Relaxed structures: amorphous In56Mg24Si20 oxide

A learned potential made each cell by melting and quenching, and DFT then relaxed it at 0 K.

A cell of the glass, with its volume free (In22Mg9O58Si8), relaxed in r2SCAN+rVV10:
97
Lattice="10.6617 0 0 0 10.6617 0 0 0 10.6617" pbc="T T T"
In 3.333 2.704 0.014
In 0.191 3.758 0.123
In 1.826 7.121 0.131
O 8.53 7.155 0.335
Mg 6.382 3.64 0.572
O 9.156 4.904 0.809
O 6.313 1.717 0.868
O 2.506 9.151 0.897
Si 9.666 0.919 1.149
O 5.719 7.145 1.237
O 1.823 3.487 1.274
O 9.521 2.489 1.359
O 4.766 10.444 1.366
O 0.472 6.263 1.515
O 0.558 0.442 1.581
O 3.175 6.227 1.642
Si 9.47 6.478 1.631
Mg 7.355 8.361 1.623
Si 5.219 1.287 1.963
O 3.9 2.225 1.95
Si 3.475 9.674 2.076
O 8.762 0.035 2.154
Si 4.487 6.903 2.267
O 9.413 8.074 2.362
O 6.557 4.11 2.474
Mg 8.633 3.855 2.589
Mg 1.744 5.048 2.602
In 1.71 1.895 2.758
O 4.124 8.409 2.908
O 8.809 5.808 3.031
Mg 10.416 9.622 2.997
O 2.947 0.152 3.115
O 5.848 1.241 3.426
O 6.948 8.845 3.411
O 0.696 3.514 3.555
O 5.128 6.128 3.56
Si 5.775 4.639 3.778
In 7.547 0.167 3.904
O 1.304 8.912 3.866
O 8.399 2.762 4.318
O 2.409 5.586 4.348
In 8.504 7.485 4.325
O 4.684 3.622 4.449
O 0.586 0.994 4.686
Mg 5.428 8.752 4.702
O 9.22 10.027 4.891
O 6.867 4.927 5.038
In 1.553 7.265 5.011
In 2.378 10.245 5.108
Mg 5.179 1.707 5.217
In 10.508 3.02 5.363
O 10.138 7.139 5.509
O 6.119 10.553 5.529
Si 7.74 3.587 5.59
O 3.601 8.611 5.609
Si 10.287 0.204 5.815
In 3.257 4.395 5.799
O 7.001 7.865 5.767
O 3.37 1.24 5.894
O 6.603 2.7 6.342
O 8.987 4.146 6.437
O 1.399 3.74 6.582
O 0.668 9.862 6.557
O 9.69 1.375 6.759
O 4.204 5.996 6.949
In 6.202 6.485 6.922
O 1.619 7.021 7.188
In 6.999 9.847 7.22
In 10.421 8.072 7.382
O 3.947 3.396 7.649
In 3.365 8.254 7.651
In 0.451 5.049 7.836
In 2.953 1.39 7.905
O 5.511 8.529 7.98
O 8.781 9.173 7.965
In 5.879 2.673 8.353
O 9.68 6.392 8.402
O 7.102 0.855 8.508
O 2.666 10.037 8.467
Mg 8.886 1.885 8.637
In 3.721 5.223 8.884
O 6.52 6.017 8.887
O 9.989 3.587 8.964
O 4.525 1.379 9.395
O 7.408 3.383 9.531
In 8.401 5.23 9.482
O 1.719 1.758 9.649
O 1.702 5.191 9.61
O 3.622 7.251 9.563
O 0.429 8.55 9.806
In 5.706 7.695 9.9
In 9.006 8.982 9.993
In 1.417 10.375 10.13
Mg 6.081 0.336 10.151
O 9.571 0.453 10.229
O 4.739 4.153 10.306
O 6.961 9.289 10.544

A cell of the glass, with its volume free (In22Mg9O58Si8), relaxed in r2SCAN+rVV10:
97
Lattice="10.6629 0 0 0 10.6629 0 0 0 10.6629" pbc="T T T"
O 3.142 1.291 0.321
O 6.334 9.052 0.338
In 10.288 1.236 0.386
O 2.815 6.341 0.469
O 6.166 6.359 0.528
O 0.705 9.847 0.483
In 2.105 8.311 0.938
O 9.798 3.288 0.96
In 8.268 9.11 1.105
O 7.111 2.232 1.216
Mg 7.855 5.82 1.29
O 4.995 3.812 1.381
O 9.213 0.135 1.737
Mg 3.429 4.948 1.704
In 5.17 7.733 1.728
O 3.894 9.319 1.694
Si 2.588 1.794 1.771
O 2.346 3.422 1.767
O 1.026 1.348 2.007
O 8.817 7.343 2.043
Si 6.225 3.235 2.237
In 0.444 3.954 2.342
Mg 0.42 10.237 2.569
O 7.164 4.526 2.657
Mg 7.861 1.11 2.807
O 7.016 9.959 2.869
O 0.918 5.805 2.986
O 3.938 6.323 2.952
O 1.265 8.44 2.981
O 3.371 1.38 3.146
O 6.101 2.165 3.478
In 10.136 7.223 3.594
O 6.23 7.521 3.564
O 8.92 2.54 3.75
Mg 4.974 0.512 3.926
Si 6.927 8.899 4.111
O 0.755 3.016 4.207
O 10.297 0.368 4.258
Mg 8.128 4.238 4.339
In 2.359 6.941 4.277
Si 10.192 1.956 4.549
In 5.3 5.781 4.485
O 8.359 8.472 4.722
In 2.641 2.45 4.974
O 4.024 3.979 4.996
O 9.408 5.545 5.067
O 5.952 9.758 5.097
O 6.651 4.561 5.495
O 0.152 8.083 5.481
O 4.013 6.81 5.745
O 1.792 0.645 5.85
O 4.296 1.081 5.841
O 1.531 5.887 5.941
Mg 5.449 2.898 5.993
O 10.139 2.257 6.142
In 10.625 10.105 6.128
In 8.985 7.288 6.338
In 0.122 4.426 6.433
Si 3.136 0.184 6.679
O 3.203 9.259 6.73
O 6.88 1.862 6.799
In 3.385 5.13 6.916
O 2.002 3.428 6.972
O 8.679 10.388 7.009
In 6.507 10.502 6.969
Mg 1.191 7.505 7.184
O 7.417 6.856 7.496
In 8.777 1.739 7.594
In 6.935 4.854 7.563
O 5.019 3.989 7.698
O 8.987 3.972 7.711
O 0.578 9.244 7.874
O 10.164 6.688 7.998
Mg 4.012 8.059 8.069
O 3.089 0.824 8.212
O 2.479 6.546 8.374
O 5.618 9.346 8.363
O 5.171 6.523 8.685
In 2.316 2.696 8.971
O 0.535 1.582 9.224
In 6.73 7.784 9.294
In 1.574 10.282 9.265
O 0.871 4.569 9.445
Si 9.846 7.07 9.569
O 5.842 1.255 9.745
O 8.514 1.755 9.712
O 6.972 3.793 9.74
In 9.558 4.016 9.713
O 3.177 9.001 9.747
O 3.176 4.405 9.766
Si 1.978 5.792 9.772
O 8.855 8.365 9.807
In 5.145 4.893 9.976
Si 7.002 2.211 10.225
O 8.906 5.886 10.25
O 0.684 7.032 10.24
In 4.644 10.361 10.415

A cell of the glass, with its volume free (In24Mg10O62Si8), relaxed in r2SCAN+rVV10:
104
Lattice="10.9509 0 0 0 10.9509 0 0 0 10.9509" pbc="T T T"
O 1.528 4.103 0.074
O 3.824 1.803 0.218
O 8.441 0.572 0.319
O 3.681 8.843 0.28
Mg 7.734 4.271 0.397
O 10.203 8.836 0.708
O 4.101 5.084 0.914
O 6.764 8.555 0.887
O 7.66 6.141 0.986
Mg 5.381 9.927 1.009
In 10.625 3.988 1.083
O 0.09 6.168 1.159
O 1.856 10.492 1.298
In 10.705 10.774 1.252
O 0.289 1.841 1.427
In 2.151 5.755 1.425
Si 7.609 1.219 1.575
O 6.061 0.731 1.746
Si 2.802 9.276 1.684
O 7.695 2.836 1.757
Si 7.186 7.383 1.946
In 4.426 2.019 2.315
O 1.956 7.994 2.283
In 10.496 7.725 2.544
O 4.126 9.577 2.576
Mg 4.847 5.423 2.689
O 8.462 0.699 2.886
O 2.607 2.875 2.862
O 5.904 6.99 2.86
O 8.397 7.882 2.924
O 10.196 3.784 3.063
O 10.473 9.773 3.304
O 2.976 5.739 3.356
In 0.743 2.198 3.505
O 5.159 3.694 3.471
In 8.593 2.635 3.891
Mg 5.074 8.434 3.897
In 8.39 9.802 3.871
O 0.141 6.652 4.242
O 4.35 1.056 4.261
O 1.713 0.437 4.443
In 2.052 7.412 4.499
In 2.989 4.023 4.615
O 8.077 4.531 4.708
Mg 10.257 4.928 4.737
O 6.509 9.451 4.688
O 10.23 1.658 5.063
O 0.978 3.794 5.069
O 3.908 7.715 5.19
Si 3.062 0.804 5.265
O 7.116 1.774 5.295
In 6.149 3.735 5.301
In 0.076 10.373 5.375
In 5.703 0.168 5.622
O 8.972 10.3 5.816
O 1.129 8.67 6.032
O 2.824 2.198 6.078
O 4.295 4.527 6.164
O 3.644 10.624 6.274
O 9.016 7.498 6.365
In 0.578 2.574 6.748
O 10.076 5.054 6.724
In 7.939 5.709 6.789
In 4.198 6.642 6.932
In 0.057 6.986 6.859
O 6.24 7.054 6.938
In 7.53 8.804 6.868
In 8.446 1.239 6.963
O 2.103 6.124 7.101
O 6.855 3.964 7.174
O 0.782 0.294 7.325
O 6.726 10.697 7.328
Mg 3.593 3.203 7.646
Mg 2.528 9.875 7.79
O 9.829 2.583 7.908
O 1.735 3.102 8.482
O 3.646 8.307 8.488
O 9.369 10.783 8.476
O 4.787 2.037 8.65
Mg 9.656 4.523 8.666
Si 0.009 10.685 8.679
Mg 6.379 3.15 8.795
O 0.695 9.221 8.914
O 7.6 1.736 8.968
In 1.775 5.139 8.992
O 8.078 5.627 8.969
O 10.896 6.18 8.981
O 7.698 8.749 9.008
O 3.882 4.749 9.057
O 2.872 0.341 9.274
In 7.329 10.694 9.466
Si 4.282 0.964 9.759
Mg 9.374 1.803 9.757
O 0.157 0.72 10.015
In 7.22 7.116 10.013
Si 3.66 7.79 9.995
O 5.01 6.774 10.151
O 5.377 10.792 10.186
In 0.21 7.687 10.314
O 6.075 4.237 10.394
Si 4.74 5.1 10.382
O 2.329 6.876 10.381
In 1.783 1.977 10.525
O 9.387 3.651 10.481
